Relaxed surfaces of PbAl2O4 (Cm)

Miller indices refer to the conventional cell with roughly a = 5.3 Å, b = 9.2 Å, c = 7.9 Å, beta = 90.2°. A slab's termination, or an adsorbate's site, needn't be the most stable one. Unless it was free, the lattice is the bulk crystal's, which may come from another functional.

A (021) slab (16 Al, 32 O and 8 Pb atoms), relaxed in r2SCAN with the first 22 atoms held:
56
Lattice="9.4924 0 0 2.9052 10.1614 0 0 0 22.3866" pbc="T T F"
O 4.88 0.319 8.587
O 6.332 5.4 8.587
O 7.766 0.69 8.697
O 9.218 5.77 8.697
O 0.969 0.41 8.832
O 2.422 5.49 8.832
Al 6.228 0.929 9.524
Al 7.68 6.01 9.524
O 6.195 2.691 9.63
O 7.647 7.772 9.63
Pb 9.086 2.323 9.916
Pb 10.539 7.403 9.916
O 2.609 2.951 10.293
O 4.062 8.032 10.293
Al 2.566 4.694 10.41
Al 4.019 9.774 10.41
O 6.328 0.237 11.135
O 7.781 5.318 11.135
O 9.193 0.282 11.227
O 10.646 5.362 11.227
O 2.47 0.243 11.335
O 3.923 5.323 11.335
O 9.143 1.037 6.31
O 10.591 6.149 6.298
Pb 6.022 1.308 6.401
Al 9.024 2.67 6.709
Al 10.314 7.751 6.722
O 7.437 3.176 7.033
O 8.86 8.563 7.001
O 4.834 2.998 7.235
O 10.362 3.457 7.373
O 11.705 8.51 7.396
O 5.921 8.676 7.499
Al 9.111 0.015 7.73
Al 10.561 5.164 7.722
Pb 4.567 7.072 7.921
Al 7.507 8.77 8.117
Pb 2.946 1.882 8.153
Al 6.139 3.724 8.177
Al 2.747 1.953 11.817
Al 4.137 6.995 11.753
Pb 7.377 8.84 11.772
Pb 5.706 3.669 12.04
Al 7.702 0.561 12.186
Al 9.161 5.581 12.179
O 4.303 2.097 12.481
O 7.957 2.253 12.533
O 9.331 7.306 12.573
O 5.429 7.719 12.704
O 2.822 7.629 12.821
O 1.356 2.223 12.854
Al 9.381 2.983 13.167
Al 10.714 8.078 13.165
Pb 4.285 9.424 13.526
O 9.191 4.59 13.589
O 10.639 9.703 13.591

A (021) slab (16 Al, 32 O and 8 Pb atoms), relaxed in r2SCAN with the first 17 atoms held:
56
Lattice="9.4924 0 0 2.9052 10.1614 0 0 0 22.3866" pbc="T T F"
O 9.143 1.037 6.309
O 10.591 6.149 6.297
Pb 6.022 1.308 6.4
Al 9.024 2.67 6.708
Al 10.314 7.751 6.721
O 7.437 3.176 7.032
O 8.86 8.563 7
O 4.834 2.998 7.234
O 10.362 3.457 7.372
O 11.705 8.51 7.395
O 5.921 8.676 7.498
Al 9.111 0.015 7.729
Al 10.561 5.164 7.721
Pb 4.567 7.072 7.92
Al 7.507 8.77 8.116
Pb 2.946 1.882 8.152
Al 6.139 3.724 8.176
O 7.602 0.746 8.375
O 4.893 0.349 8.647
O 6.362 5.373 8.658
O 9.269 5.842 8.7
O 0.841 0.315 8.911
O 2.417 5.376 8.863
Al 6.317 0.902 9.531
Al 7.724 6.053 9.513
O 6.37 2.737 9.715
O 7.649 7.81 9.658
Pb 10.773 7.278 9.911
Pb 8.735 2.977 10.018
O 3.999 7.793 10.16
O 2.628 2.836 10.299
Al 4.136 9.576 10.322
Al 2.659 4.581 10.43
O 6.755 0.063 10.978
O 8.008 5.145 11.023
O 2.692 0.057 11.069
O 10.748 5.232 11.24
O 4.103 5.163 11.268
O 2.985 9.836 11.624
Al 2.902 1.715 11.671
Al 4.188 6.866 11.702
Pb 7.451 8.885 11.774
Al 8.016 0.328 12.13
Pb 5.732 3.594 12.106
O 4.529 1.855 12.195
Al 9.303 5.455 12.219
O 8.345 2.065 12.266
O 5.497 7.684 12.516
O 9.386 7.13 12.694
O 1.682 1.955 12.927
O 2.878 7.305 12.879
Al 9.71 2.763 13.089
Al 10.803 7.91 13.189
O 9.348 4.334 13.529
Pb 4.225 9.277 13.505
O 10.728 9.553 13.602

A (021) slab with H2O added as an adsorbate (16 Al, 2 H, 33 O and 8 Pb atoms), relaxed in r2SCAN with the first 17 atoms held:
59
Lattice="9.4924 0 0 2.9052 10.1614 0 0 0 22.3866" pbc="T T F"
O 9.191 4.59 6.299
O 10.639 9.703 6.297
Pb 4.285 9.424 6.362
Al 9.381 2.983 6.721
Al 10.714 8.078 6.722
O 1.356 2.223 7.033
O 2.822 7.629 7.066
O 5.429 7.719 7.184
O 9.331 7.306 7.314
O 4.303 2.097 7.407
O 7.957 2.253 7.355
Al 7.702 0.561 7.702
Al 9.161 5.581 7.708
Pb 5.706 3.669 7.848
Al 2.747 1.953 8.07
Al 4.137 6.995 8.135
Pb 7.377 8.84 8.116
O 12.121 10.15 8.446
O 2.425 0.229 8.632
O 3.989 5.338 8.638
O 10.641 5.363 8.665
O 6.428 0.268 8.838
O 7.923 5.444 8.931
Al 2.558 4.706 9.43
Al 3.937 9.771 9.542
O 2.492 2.942 9.577
O 3.901 7.967 9.668
Pb 10.899 7.606 9.79
Pb 9.094 2.499 10.012
O 6.209 2.921 10.096
O 7.429 8.001 10.221
Al 6.031 1.154 10.26
Al 7.674 6.272 10.417
O 0.456 0.481 10.971
O 4.572 0.568 11.043
O 2.36 5.49 11.023
O 6.329 5.592 11.324
O 9.254 6.424 11.369
O 7.239 0.865 11.501
Al 6.093 3.877 11.63
Al 7.179 9.073 11.633
Pb 2.878 1.964 11.77
Al 10.443 5.216 11.984
Pb 4.5 7.127 11.977
O 9.925 3.574 12.057
O 5.516 9.004 12.058
Al 8.694 0.109 12.179
O 11.177 8.535 12.25
O 4.716 3.123 12.423
Al 9.701 7.678 12.703
O 7.3 3.358 12.839
O 8.341 8.671 12.888
Al 8.916 2.931 13.388
O 8.895 1.192 13.542
Pb 6.092 1.504 13.467
O 10.38 6.179 13.556
H 10.016 5.591 14.259
O 9.461 3.918 14.735
H 9.5 3.591 15.632
